Relaxed structures from a DFT study of the 180° domain wall on (11-20) in wurtzite Al0.583Ga0.417N

They can include metastable forms and reference structures, such as a clean host or a free molecule. Learned potentials proposed many of the starting structures, and made any amorphous part.

The alloy with the wall at one place (Al70Ga50N120), relaxed in r2SCAN+rVV10:
240
Lattice="10.1317 0 0 0 10.8508 0 -0.0048 2.7113 23.5812" pbc="T T T"
N 2.845 2.952 0.823
Ga 4.823 3.007 0.838
Al 9.858 3.008 0.836
N 0.29 4.77 0.774
Ga 2.272 4.767 0.843
N 5.41 4.822 0.832
Al 7.327 4.767 0.835
N 2.866 8.422 0.82
Al 4.776 8.423 0.82
Al 9.895 8.428 0.822
N 0.36 10.182 0.792
Al 2.274 10.195 0.832
Ga 7.345 10.192 0.85
N 7.937 3.013 0.883
N 7.994 8.413 0.859
N 5.359 10.185 0.86
Ga 9.876 0.284 2.349
N 0.382 2.114 2.347
N 0.383 7.516 2.335
N 5.36 7.481 2.33
N 2.87 0.28 2.361
Al 4.767 0.279 2.362
N 7.939 0.329 2.383
N 5.42 2.048 2.406
Al 2.27 2.076 2.372
Al 7.313 2.095 2.389
N 2.89 5.718 2.413
Al 4.785 5.69 2.365
N 7.908 5.652 2.378
Ga 9.85 5.7 2.358
Al 2.269 7.505 2.354
Ga 7.3 7.486 2.382
N 2.884 2.984 3.929
Al 4.794 2.978 3.938
Ga 9.854 2.992 3.95
Al 2.267 4.78 3.937
N 5.416 4.763 3.889
Al 7.315 4.783 3.942
N 2.825 8.429 3.91
Ga 4.773 8.415 3.934
Ga 9.862 8.411 3.936
N 0.39 10.231 3.936
Al 2.28 10.237 3.928
Ga 7.298 10.234 3.949
N 5.352 10.266 3.93
N 7.89 2.982 3.958
N 0.374 4.82 3.962
N 7.914 8.401 3.976
N 0.389 2.103 5.543
Al 2.285 2.094 5.5
N 5.395 2.093 5.504
Al 7.305 2.09 5.516
N 2.839 5.649 5.506
Ga 4.783 5.679 5.484
N 7.952 5.707 5.464
Al 9.855 5.686 5.501
Ga 2.229 7.493 5.506
N 5.451 7.494 5.498
Al 7.345 7.498 5.523
Al 4.791 11.146 5.496
Ga 9.849 11.137 5.502
N 2.894 11.152 5.463
N 7.902 11.155 5.54
N 0.283 7.48 5.551
N 0.345 4.77 7.032
N 5.429 10.244 7.023
N 7.97 2.945 7.062
N 2.876 2.984 7.073
Al 4.779 2.974 7.061
Al 9.867 2.985 7.073
Al 2.249 4.776 7.071
N 5.384 4.75 7.067
Ga 7.33 4.784 7.066
N 2.861 8.385 7.107
Ga 4.801 8.412 7.075
N 7.928 8.411 7.084
Al 9.834 8.4 7.088
N 0.31 10.174 7.066
Ga 2.251 10.225 7.05
Al 7.323 10.214 7.066
N 0.349 2.122 8.638
Al 2.246 2.105 8.631
N 5.44 2.112 8.597
Al 7.335 2.095 8.626
N 2.81 5.69 8.635
Ga 4.774 5.703 8.64
Ga 9.861 5.698 8.629
N 0.349 7.545 8.644
Al 2.246 7.496 8.648
Al 7.333 7.511 8.644
Ga 4.796 11.133 8.63
N 7.889 11.143 8.606
Ga 9.842 11.132 8.635
N 2.85 11.175 8.626
N 7.909 5.72 8.665
N 5.44 7.529 8.68
N 2.815 2.993 10.201
Ga 4.768 2.984 10.191
N 7.963 3.014 10.156
Al 9.864 2.988 10.2
N 0.356 4.763 10.204
Al 2.245 4.792 10.204
N 5.439 4.795 10.216
Al 7.331 4.796 10.202
N 2.89 8.354 10.201
Al 4.786 8.403 10.214
N 7.961 8.36 10.206
Al 9.856 8.398 10.208
N 0.32 10.178 10.202
Ga 2.264 10.207 10.196
N 5.354 10.197 10.24
Ga 7.307 10.197 10.196
N 5.39 2.035 11.763
N 0.342 2.121 11.774
Al 2.24 2.094 11.773
Ga 7.323 2.106 11.761
N 2.822 5.689 11.77
Ga 4.776 5.719 11.787
N 7.89 5.694 11.774
Ga 9.844 5.702 11.778
N 0.362 7.536 11.769
Al 2.254 7.49 11.763
Al 7.319 7.493 11.763
N 5.431 7.552 11.772
Al 4.778 11.115 11.787
N 7.934 11.135 11.764
Ga 9.862 11.132 11.777
N 2.893 11.179 11.759
N 2.813 2.982 13.318
Ga 4.796 3 13.312
N 7.939 3.02 13.345
Al 9.855 3.004 13.32
N 0.349 4.746 13.318
Al 2.257 4.753 13.306
N 5.415 4.793 13.345
Al 7.324 4.771 13.311
N 2.906 8.392 13.263
Al 4.812 8.437 13.308
N 7.962 8.395 13.271
Al 9.872 8.421 13.306
N 0.32 10.175 13.327
Ga 2.294 10.198 13.306
N 5.348 10.221 13.336
Ga 7.339 10.194 13.321
N 4.947 7.479 14.923
Al 2.956 2.078 14.971
N 4.87 2.057 15.01
Al 8.015 2.071 14.98
N 9.926 2.118 14.986
N 2.419 5.645 14.956
Ga 0.433 5.713 14.991
Al 5.494 5.709 14.985
N 7.409 5.685 14.952
Ga 2.959 7.468 14.969
Ga 8.02 7.482 14.982
N 10.006 7.532 14.963
Ga 0.398 11.155 14.993
N 2.369 11.174 14.978
Al 5.491 11.156 14.969
N 7.41 11.159 15.009
Al 0.439 2.993 16.514
N 2.328 3.013 16.472
Al 5.503 2.999 16.498
N 7.394 2.953 16.52
Al 2.981 4.784 16.514
N 4.887 4.788 16.517
Ga 8.037 4.783 16.524
Al 0.429 8.402 16.523
N 2.319 8.385 16.542
Ga 5.518 8.399 16.511
Ga 2.976 10.209 16.518
N 4.909 10.225 16.483
Al 8.034 10.225 16.514
N 9.919 10.171 16.532
N 9.98 4.778 16.568
N 7.461 8.435 16.563
N 4.903 2.116 18.043
Ga 2.963 2.099 18.073
Al 8.044 2.086 18.072
N 9.944 2.124 18.077
Al 0.458 5.703 18.093
N 2.362 5.692 18.075
Al 5.479 5.695 18.078
N 7.376 5.745 18.079
Al 2.948 7.493 18.084
N 4.84 7.468 18.078
Al 8.057 7.503 18.091
N 9.962 7.494 18.088
Ga 0.432 11.127 18.099
N 2.375 11.11 18.125
Ga 5.513 11.131 18.088
N 7.465 11.144 18.057
N 7.469 2.949 19.646
Al 0.422 2.987 19.646
N 2.317 3.034 19.643
Ga 5.518 2.998 19.645
Al 2.966 4.803 19.639
N 4.872 4.837 19.647
Ga 8.041 4.805 19.644
N 9.986 4.786 19.623
Al 0.434 8.4 19.647
N 2.337 8.416 19.611
Ga 5.507 8.397 19.647
N 7.459 8.369 19.651
Al 2.959 10.204 19.662
N 4.86 10.228 19.681
Ga 8.051 10.216 19.651
N 9.993 10.197 19.702
Ga 0.446 5.704 21.235
N 2.386 5.665 21.215
Al 5.496 5.706 21.211
N 7.388 5.739 21.22
Ga 2.979 7.506 21.216
Al 8.041 7.505 21.228
N 9.937 7.54 21.215
Al 0.45 11.125 21.235
N 2.337 11.083 21.217
Al 5.493 11.107 21.227
N 7.383 11.161 21.215
Ga 2.95 12.924 21.209
N 4.882 12.876 21.195
Al 8.06 12.919 21.21
N 9.964 12.922 21.21
N 4.916 7.49 21.263
Ga 5.463 2.988 22.745
N 7.439 2.96 22.725
N 4.868 4.792 22.712
Al 0.429 8.444 22.745
Ga 8.024 10.188 22.748
Al 0.438 2.994 22.751
N 2.352 3.008 22.785
Al 2.96 4.761 22.755
Ga 8.004 4.771 22.766
N 9.984 4.758 22.805
Al 5.497 8.442 22.766
N 7.413 8.381 22.759
N 2.336 8.462 22.754
Al 2.958 10.206 22.756
N 4.886 10.204 22.757
N 10.007 10.216 22.764
